Relaxed surfaces of GeIr2O6 (Pmma)

Miller indices refer to the conventional cell with roughly a = 6.3 Å, b = 3.1 Å, c = 18.9 Å. A slab's termination, or an adsorbate's site, needn't be the most stable one. Unless it was free, the lattice is the bulk crystal's, which may come from another functional.

A (001) slab (4 Ge, 8 Ir and 24 O atoms), relaxed in RPBE:
36
Lattice="3.1252 0 0 0 6.4271 0 0 0 32.9876" pbc="T T F"
O 1.563 1.607 7.112
Ge 0 1.607 8.15
O 0 3.629 8.23
O 0 6.011 8.23
Ge 1.563 4.82 8.505
O 1.563 1.607 9.572
O 1.563 4.82 10.346
O 0 0.361 11.579
Ir 1.563 1.607 11.555
O 0 2.852 11.579
Ir 0 4.82 11.633
O 1.563 4.82 12.891
O 1.563 1.607 13.593
Ir 0 1.607 14.854
O 0 3.576 14.872
Ir 1.563 4.82 14.878
O 0 6.065 14.872
O 1.563 1.607 16.118
O 1.563 4.82 16.869
O 0 0.362 18.116
Ir 1.563 1.607 18.109
O 0 2.851 18.116
Ir 0 4.82 18.133
O 1.563 4.82 19.395
O 1.563 1.607 20.097
Ir 0 1.607 21.355
O 0 3.575 21.408
Ir 1.563 4.82 21.433
O 0 6.066 21.408
O 1.563 1.607 22.642
O 1.563 4.82 23.416
Ge 1.563 1.607 24.482
O 0 0.416 24.758
O 0 2.798 24.758
Ge 0 4.82 24.837
O 1.563 4.82 25.875

A (001) slab with O added as an adsorbate (8 Ge, 16 Ir and 49 O atoms), relaxed in RPBE with the first 58 atoms held:
73
Lattice="6.2504 0 0 0 6.4271 0 0 0 32.9876" pbc="T T F"
O 1.563 1.607 5.862
O 4.688 1.607 5.862
Ge 0 1.607 6.9
Ge 3.125 1.607 6.9
O 0 3.629 6.98
O 3.125 3.629 6.98
O 0 6.011 6.98
O 3.125 6.011 6.98
Ge 1.563 4.82 7.255
Ge 4.688 4.82 7.255
O 1.563 1.607 8.322
O 4.688 1.607 8.322
O 1.563 4.82 9.096
O 4.688 4.82 9.096
O 0 0.361 10.329
O 3.125 0.361 10.329
Ir 1.563 1.607 10.305
Ir 4.688 1.607 10.305
O 0 2.852 10.329
O 3.125 2.852 10.329
Ir 0 4.82 10.383
Ir 3.125 4.82 10.383
O 1.563 4.82 11.641
O 4.688 4.82 11.641
O 1.563 1.607 12.343
O 4.688 1.607 12.343
Ir 0 1.607 13.604
Ir 3.125 1.607 13.604
O 0 3.576 13.622
O 3.125 3.576 13.622
Ir 1.563 4.82 13.628
Ir 4.688 4.82 13.628
O 0 6.065 13.622
O 3.125 6.065 13.622
O 1.563 1.607 14.868
O 4.688 1.607 14.868
O 1.563 4.82 15.619
O 4.688 4.82 15.619
O 0 0.362 16.866
O 3.125 0.362 16.866
Ir 1.563 1.607 16.859
Ir 4.688 1.607 16.859
O 0 2.851 16.866
O 3.125 2.851 16.866
Ir 0 4.82 16.883
Ir 3.125 4.82 16.883
O 1.563 4.82 18.145
O 4.688 4.82 18.145
O 1.563 1.607 18.847
O 4.688 1.607 18.847
Ir 0 1.607 20.105
Ir 3.125 1.607 20.105
O 0 3.575 20.158
O 3.125 3.575 20.158
Ir 1.563 4.82 20.183
Ir 4.688 4.82 20.183
O 0 6.066 20.158
O 3.125 6.066 20.158
O 1.543 1.653 21.432
O 4.679 1.661 21.384
O 4.675 4.73 22.19
O 1.558 4.761 22.161
O 6.106 0.409 23.235
Ge 4.593 1.543 23.205
Ge 1.652 1.472 23.259
O 3.098 0.357 23.443
O 3.122 2.757 23.465
Ge 2.957 4.733 23.556
Ge 6.012 4.971 23.624
O 5.808 2.821 23.999
O 0.748 2.279 24.645
O 1.364 4.961 24.581
O 4.461 4.971 24.655

A (001) slab with O added as an adsorbate (8 Ge, 16 Ir and 49 O atoms), relaxed in RPBE with the first 58 atoms held:
73
Lattice="6.2504 0 0 0 6.4271 0 0 0 32.9876" pbc="T T F"
O 1.563 1.607 5.862
O 4.688 1.607 5.862
Ge 0 1.607 6.9
Ge 3.125 1.607 6.9
O 0 3.629 6.98
O 3.125 3.629 6.98
O 0 6.011 6.98
O 3.125 6.011 6.98
Ge 1.563 4.82 7.255
Ge 4.688 4.82 7.255
O 1.563 1.607 8.322
O 4.688 1.607 8.322
O 1.563 4.82 9.096
O 4.688 4.82 9.096
O 0 0.361 10.329
O 3.125 0.361 10.329
Ir 1.563 1.607 10.305
Ir 4.688 1.607 10.305
O 0 2.852 10.329
O 3.125 2.852 10.329
Ir 0 4.82 10.383
Ir 3.125 4.82 10.383
O 1.563 4.82 11.641
O 4.688 4.82 11.641
O 1.563 1.607 12.343
O 4.688 1.607 12.343
Ir 0 1.607 13.604
Ir 3.125 1.607 13.604
O 0 3.576 13.622
O 3.125 3.576 13.622
Ir 1.563 4.82 13.628
Ir 4.688 4.82 13.628
O 0 6.065 13.622
O 3.125 6.065 13.622
O 1.563 1.607 14.868
O 4.688 1.607 14.868
O 1.563 4.82 15.619
O 4.688 4.82 15.619
O 0 0.362 16.866
O 3.125 0.362 16.866
Ir 1.563 1.607 16.859
Ir 4.688 1.607 16.859
O 0 2.851 16.866
O 3.125 2.851 16.866
Ir 0 4.82 16.883
Ir 3.125 4.82 16.883
O 1.563 4.82 18.145
O 4.688 4.82 18.145
O 1.563 1.607 18.847
O 4.688 1.607 18.847
Ir 0 1.607 20.105
Ir 3.125 1.607 20.105
O 0 3.575 20.158
O 3.125 3.575 20.158
Ir 1.563 4.82 20.183
Ir 4.688 4.82 20.183
O 0 6.066 20.158
O 3.125 6.066 20.158
O 4.688 1.607 21.341
O 1.563 1.607 21.356
O 1.563 4.82 22.101
O 4.688 4.82 22.117
Ge 4.688 1.607 23.207
O 3.192 0.386 23.388
O 6.183 0.386 23.388
O 3.192 2.828 23.388
O 6.183 2.828 23.388
Ge 3.155 4.82 23.604
Ge 6.221 4.82 23.604
Ge 1.563 1.607 23.668
O 1.563 4.82 24.561
O 4.688 4.82 24.63
O 1.563 1.607 25.41

A (001) slab (8 Ge, 16 Ir and 48 O atoms), relaxed in RPBE with the first 58 atoms held:
72
Lattice="6.2504 0 0 0 6.4271 0 0 0 32.9876" pbc="T T F"
O 1.563 1.607 5.862
O 4.688 1.607 5.862
Ge 0 1.607 6.9
Ge 3.125 1.607 6.9
O 0 3.629 6.98
O 3.125 3.629 6.98
O 0 6.011 6.98
O 3.125 6.011 6.98
Ge 1.563 4.82 7.255
Ge 4.688 4.82 7.255
O 1.563 1.607 8.322
O 4.688 1.607 8.322
O 1.563 4.82 9.096
O 4.688 4.82 9.096
O 0 0.361 10.329
O 3.125 0.361 10.329
Ir 1.563 1.607 10.305
Ir 4.688 1.607 10.305
O 0 2.852 10.329
O 3.125 2.852 10.329
Ir 0 4.82 10.383
Ir 3.125 4.82 10.383
O 1.563 4.82 11.641
O 4.688 4.82 11.641
O 1.563 1.607 12.343
O 4.688 1.607 12.343
Ir 0 1.607 13.604
Ir 3.125 1.607 13.604
O 0 3.576 13.622
O 3.125 3.576 13.622
Ir 1.563 4.82 13.628
Ir 4.688 4.82 13.628
O 0 6.065 13.622
O 3.125 6.065 13.622
O 1.563 1.607 14.868
O 4.688 1.607 14.868
O 1.563 4.82 15.619
O 4.688 4.82 15.619
O 0 0.362 16.866
O 3.125 0.362 16.866
Ir 1.563 1.607 16.859
Ir 4.688 1.607 16.859
O 0 2.851 16.866
O 3.125 2.851 16.866
Ir 0 4.82 16.883
Ir 3.125 4.82 16.883
O 1.563 4.82 18.145
O 4.688 4.82 18.145
O 1.563 1.607 18.847
O 4.688 1.607 18.847
Ir 0 1.607 20.105
Ir 3.125 1.607 20.105
O 0 3.575 20.158
O 3.125 3.575 20.158
Ir 1.563 4.82 20.183
Ir 4.688 4.82 20.183
O 0 6.066 20.158
O 3.125 6.066 20.158
O 1.564 1.607 21.392
O 4.689 1.607 21.392
O 1.563 4.821 22.167
O 4.687 4.821 22.167
Ge 1.569 1.608 23.233
Ge 4.694 1.608 23.233
O 0.008 0.417 23.508
O 3.133 0.417 23.509
O 0.007 2.8 23.509
O 3.133 2.799 23.508
Ge 0.015 4.821 23.589
Ge 3.14 4.822 23.589
O 1.577 4.822 24.627
O 4.702 4.822 24.626

A (001) slab with Cl added as an adsorbate (1 Cl, 8 Ge, 16 Ir and 48 O atoms), relaxed in RPBE with the first 58 atoms held:
73
Lattice="6.2504 0 0 0 6.4271 0 0 0 32.9876" pbc="T T F"
O 1.563 1.607 5.862
O 4.688 1.607 5.862
Ge 0 1.607 6.9
Ge 3.125 1.607 6.9
O 0 3.629 6.98
O 3.125 3.629 6.98
O 0 6.011 6.98
O 3.125 6.011 6.98
Ge 1.563 4.82 7.255
Ge 4.688 4.82 7.255
O 1.563 1.607 8.322
O 4.688 1.607 8.322
O 1.563 4.82 9.096
O 4.688 4.82 9.096
O 0 0.361 10.329
O 3.125 0.361 10.329
Ir 1.563 1.607 10.305
Ir 4.688 1.607 10.305
O 0 2.852 10.329
O 3.125 2.852 10.329
Ir 0 4.82 10.383
Ir 3.125 4.82 10.383
O 1.563 4.82 11.641
O 4.688 4.82 11.641
O 1.563 1.607 12.343
O 4.688 1.607 12.343
Ir 0 1.607 13.604
Ir 3.125 1.607 13.604
O 0 3.576 13.622
O 3.125 3.576 13.622
Ir 1.563 4.82 13.628
Ir 4.688 4.82 13.628
O 0 6.065 13.622
O 3.125 6.065 13.622
O 1.563 1.607 14.868
O 4.688 1.607 14.868
O 1.563 4.82 15.619
O 4.688 4.82 15.619
O 0 0.362 16.866
O 3.125 0.362 16.866
Ir 1.563 1.607 16.859
Ir 4.688 1.607 16.859
O 0 2.851 16.866
O 3.125 2.851 16.866
Ir 0 4.82 16.883
Ir 3.125 4.82 16.883
O 1.563 4.82 18.145
O 4.688 4.82 18.145
O 1.563 1.607 18.847
O 4.688 1.607 18.847
Ir 0 1.607 20.105
Ir 3.125 1.607 20.105
O 0 3.575 20.158
O 3.125 3.575 20.158
Ir 1.563 4.82 20.183
Ir 4.688 4.82 20.183
O 0 6.066 20.158
O 3.125 6.066 20.158
O 1.563 1.607 21.343
O 4.688 1.607 21.379
O 1.563 4.82 22.131
O 4.688 4.82 22.114
Ge 1.563 1.607 23.194
O 0.052 0.395 23.395
O 3.073 0.395 23.395
O 0.052 2.818 23.395
O 3.073 2.818 23.395
Ge 4.688 1.607 23.579
Ge 0.024 4.82 23.577
Ge 3.101 4.82 23.577
O 1.563 4.82 24.615
O 4.688 4.82 24.555
Cl 4.688 1.607 25.77
